Relaxed structures from a DFT study of the ligand transfer F* + SnCl4 → Cl* + SnFCl3, which hands Cl to a top Hf atom (originally bonded to 5 F and 1 O) on amorphous HfO2 with 6.7 F per nm²

They can include metastable forms and reference structures, such as a clean host or a free molecule. Learned potentials proposed many of the starting structures, and made any amorphous part.

A slab (Cl4F8H6Hf28O55Sn), relaxed in r2SCAN+rVV10 with the first 49 atoms held:
102
Lattice="11.0452 0 0 -0.3012 10.8186 0 0 0 30" pbc="T T F"
H 3.936 6.808 6
O 4.147 7.473 6.655
H 0.503 1.544 7.021
H 2.618 3.776 7.005
O 1.034 0.885 7.479
O 1.971 3.436 7.627
H 6.892 8.544 7.691
O 1.544 9.102 7.87
O 9.528 8.735 8.066
Hf 3.057 7.979 8.209
H 4.377 10.627 8.22
O 2.018 6.307 8.3
O 4.565 9.685 8.312
O 6.901 8.257 8.61
Hf -0.088 9.996 8.559
O 10.165 4.413 8.75
Hf 2.333 1.742 8.914
O 4.261 1.958 8.916
Hf 1.026 4.792 8.981
H 6.879 6.044 8.958
O 9.872 0.572 9.287
O 6.962 5.309 9.578
O 7.571 2.533 9.751
Hf 8.725 8.243 9.782
O 1.72 0.124 9.932
Hf 5.617 9.168 10.042
O 1.548 3.061 10.13
Hf 8.717 4.309 10.109
O 3.958 7.954 10.117
Hf 5.618 2.347 10.356
O 9.403 6.454 10.389
O 10.53 9.066 10.431
O 5.564 0.263 10.567
Hf 8.797 1.012 10.78
O 7.66 9.826 10.836
O 0.983 5.385 10.872
O 5.046 4.194 10.951
O 6.887 7.56 10.973
O 9.74 2.813 11.216
Hf 6.206 5.764 11.69
O 1.466 8.172 11.661
Hf 0.733 10.249 11.7
Hf -0.152 6.857 11.828
Hf 0.517 3.438 11.92
O 7.726 4.499 11.956
O 4.279 2.079 12.061
O 6.846 1.814 12.203
Hf 3.387 7.977 12.179
O 5.192 9.052 12.168
O 9.97 0.184 12.246
O 0.993 1.504 12.347
O 4.186 6.145 12.363
Hf 5.15 0.309 12.649
O 10.291 5.045 12.608
O 2.789 10.194 12.574
Hf 7.385 8.709 12.746
Hf 4.025 3.962 12.802
O 9.404 8.122 12.807
O 2.042 4.115 13.185
O 6.867 6.835 13.391
O 6.701 10.461 13.529
Hf 7.374 3.174 13.624
O 5.764 4.372 13.659
O 0.432 9.896 13.718
O 0.395 6.859 13.928
Hf 10.751 1.07 13.977
O -0.052 3.151 14.242
O 2.965 8.098 14.232
O 8.8 1.771 14.294
O 3.778 2.763 14.542
O 4.436 0.168 14.556
Hf 10.281 5.132 14.592
O 8.294 4.735 14.759
Hf 10.138 8.603 14.753
Hf 2.228 10.114 14.75
O 7.877 8.675 14.92
O 1.533 1.197 15.02
Hf 1.898 3.328 15.125
Hf 7.849 0.222 15.192
O 6.45 1.863 15.154
Hf 7.49 6.619 15.255
O 9.553 10.507 15.291
O 3.287 5.209 15.388
Hf 1.893 6.863 15.403
O 9.484 6.82 15.617
F 5.462 7.146 15.705
O 0.826 5.033 15.842
Hf 4.582 1.652 15.932
O 0.942 8.62 15.86
F 2.995 10.814 16.614
F 5.189 3.626 16.684
F 6.082 10.538 16.678
Hf 4.621 5.571 16.778
F 2.833 2.68 16.872
F 6.767 5.626 16.935
F 3.16 7.119 17.047
Cl 8.702 0.982 17.82
F 4.23 5.328 18.617
Cl 5.002 1.351 18.694
Cl 6.523 8.392 18.683
Sn 6.544 10.703 18.795
Cl 7.343 0.183 21.034

A slab (Cl4F8H6Hf28O55Sn), relaxed in r2SCAN+rVV10 with the first 49 atoms held:
102
Lattice="11.0452 0 0 -0.3012 10.8186 0 0 0 30" pbc="T T F"
H 3.936 6.808 6
O 4.147 7.473 6.655
H 0.503 1.544 7.021
H 2.618 3.776 7.005
O 1.034 0.885 7.479
O 1.971 3.436 7.627
H 6.892 8.544 7.691
O 1.544 9.102 7.87
O 9.528 8.735 8.066
Hf 3.057 7.979 8.209
H 4.377 10.627 8.22
O 2.018 6.307 8.3
O 4.565 9.685 8.312
O 6.901 8.257 8.61
Hf -0.088 9.996 8.559
O 10.165 4.413 8.75
Hf 2.333 1.742 8.914
O 4.261 1.958 8.916
Hf 1.026 4.792 8.981
H 6.879 6.044 8.958
O 9.872 0.572 9.287
O 6.962 5.309 9.578
O 7.571 2.533 9.751
Hf 8.725 8.243 9.782
O 1.72 0.124 9.932
Hf 5.617 9.168 10.042
O 1.548 3.061 10.13
Hf 8.717 4.309 10.109
O 3.958 7.954 10.117
Hf 5.618 2.347 10.356
O 9.403 6.454 10.389
O 10.53 9.066 10.431
O 5.564 0.263 10.567
Hf 8.797 1.012 10.78
O 7.66 9.826 10.836
O 0.983 5.385 10.872
O 5.046 4.194 10.951
O 6.887 7.56 10.973
O 9.74 2.813 11.216
Hf 6.206 5.764 11.69
O 1.466 8.172 11.661
Hf 0.733 10.249 11.7
Hf -0.152 6.857 11.828
Hf 0.517 3.438 11.92
O 7.726 4.499 11.956
O 4.279 2.079 12.061
O 6.846 1.814 12.203
Hf 3.387 7.977 12.179
O 5.192 9.052 12.168
O 9.956 0.179 12.257
O 0.982 1.498 12.352
O 4.188 6.146 12.365
O 10.293 5.052 12.612
O 2.78 10.205 12.583
Hf 5.16 0.316 12.654
Hf 7.395 8.698 12.735
Hf 4.051 3.948 12.838
O 9.413 8.126 12.817
O 2.059 4.077 13.171
O 6.881 6.827 13.388
O 6.722 10.454 13.489
Hf 7.41 3.173 13.604
O 5.79 4.376 13.662
O 0.425 9.906 13.732
O 0.404 6.87 13.928
Hf 10.733 1.063 13.99
O -0.06 3.153 14.213
O 2.97 8.111 14.239
O 8.813 1.77 14.319
O 4.479 0.103 14.565
O 3.771 2.7 14.615
Hf 10.295 5.139 14.593
O 8.306 4.74 14.775
Hf 10.138 8.621 14.77
Hf 2.242 10.128 14.756
O 7.869 8.674 14.917
O 1.506 1.208 15.048
O 6.457 1.87 14.999
Hf 1.886 3.285 15.084
Hf 7.819 0.188 15.167
O 3.354 5.245 15.249
Hf 7.499 6.612 15.253
Hf 1.89 6.877 15.396
O 9.537 10.512 15.353
O 9.493 6.829 15.616
F 5.444 7.132 15.667
O 0.878 5.032 15.783
O 0.958 8.623 15.866
Hf 4.738 1.577 15.961
F 5.288 3.655 16.478
F 3.293 0.054 16.597
F 6.474 0.016 16.662
Hf 4.605 5.524 16.674
F 2.741 2.901 16.991
F 6.743 5.695 16.968
F 3.159 6.979 17.107
F 4.024 4.801 18.443
Cl 4.875 1.747 18.594
Cl 1.079 4.592 18.989
Sn 2.809 3.034 19.212
Cl 1.525 1.098 19.323
Cl 3.644 3.491 21.319

A slab (Cl4F8H6Hf28O55Sn), relaxed in r2SCAN+rVV10 with the first 49 atoms held:
102
Lattice="11.0452 0 0 -0.3012 10.8186 0 0 0 30" pbc="T T F"
H 3.936 6.808 6
O 4.147 7.473 6.655
H 0.503 1.544 7.021
H 2.618 3.776 7.005
O 1.034 0.885 7.479
O 1.971 3.436 7.627
H 6.892 8.544 7.691
O 1.544 9.102 7.87
O 9.528 8.735 8.066
Hf 3.057 7.979 8.209
H 4.377 10.627 8.22
O 2.018 6.307 8.3
O 4.565 9.685 8.312
O 6.901 8.257 8.61
Hf -0.088 9.996 8.559
O 10.165 4.413 8.75
Hf 2.333 1.742 8.914
O 4.261 1.958 8.916
Hf 1.026 4.792 8.981
H 6.879 6.044 8.958
O 9.872 0.572 9.287
O 6.962 5.309 9.578
O 7.571 2.533 9.751
Hf 8.725 8.243 9.782
O 1.72 0.124 9.932
Hf 5.617 9.168 10.042
O 1.548 3.061 10.13
Hf 8.717 4.309 10.109
O 3.958 7.954 10.117
Hf 5.618 2.347 10.356
O 9.403 6.454 10.389
O 10.53 9.066 10.431
O 5.564 0.263 10.567
Hf 8.797 1.012 10.78
O 7.66 9.826 10.836
O 0.983 5.385 10.872
O 5.046 4.194 10.951
O 6.887 7.56 10.973
O 9.74 2.813 11.216
Hf 6.206 5.764 11.69
O 1.466 8.172 11.661
Hf 0.733 10.249 11.7
Hf -0.152 6.857 11.828
Hf 0.517 3.438 11.92
O 7.726 4.499 11.956
O 4.279 2.079 12.061
O 6.846 1.814 12.203
Hf 3.387 7.977 12.179
O 5.192 9.052 12.168
O 9.948 0.18 12.264
O 0.974 1.495 12.337
O 4.187 6.142 12.369
O 10.296 5.045 12.607
O 2.783 10.201 12.582
Hf 5.154 0.313 12.653
Hf 7.395 8.706 12.737
Hf 4.052 3.948 12.835
O 9.409 8.12 12.816
O 2.064 4.085 13.182
O 6.866 6.837 13.386
O 6.709 10.461 13.503
Hf 7.409 3.177 13.604
O 5.787 4.382 13.67
O 0.42 9.901 13.725
O 0.404 6.856 13.927
Hf 10.743 1.065 13.989
O -0.044 3.152 14.223
O 2.969 8.095 14.23
O 8.812 1.774 14.321
O 4.471 0.118 14.572
O 3.793 2.724 14.625
Hf 10.297 5.138 14.593
O 8.314 4.741 14.749
Hf 2.233 10.119 14.748
Hf 10.141 8.618 14.77
O 7.873 8.682 14.913
O 1.547 1.201 14.989
O 6.452 1.904 15.028
Hf 1.898 3.31 15.104
Hf 7.822 0.2 15.173
Hf 7.505 6.611 15.24
O 3.301 5.198 15.366
Hf 1.904 6.857 15.402
O 9.539 10.516 15.352
O 9.491 6.828 15.616
F 5.493 7.169 15.742
O 0.84 5.024 15.834
O 0.952 8.62 15.856
Hf 4.724 1.586 15.958
F 3.274 0.016 16.612
F 6.484 0.059 16.688
F 5.171 3.599 16.694
Hf 4.647 5.562 16.756
F 6.786 5.589 16.896
F 2.689 2.715 16.996
F 3.17 7.087 17.045
Cl 0.463 0.867 18.007
F 4.358 5.37 18.613
Cl 4.635 1.488 18.709
Sn 2.275 1.858 19.055
Cl 1.719 4.017 19.605
Cl 2.281 0.708 21.07
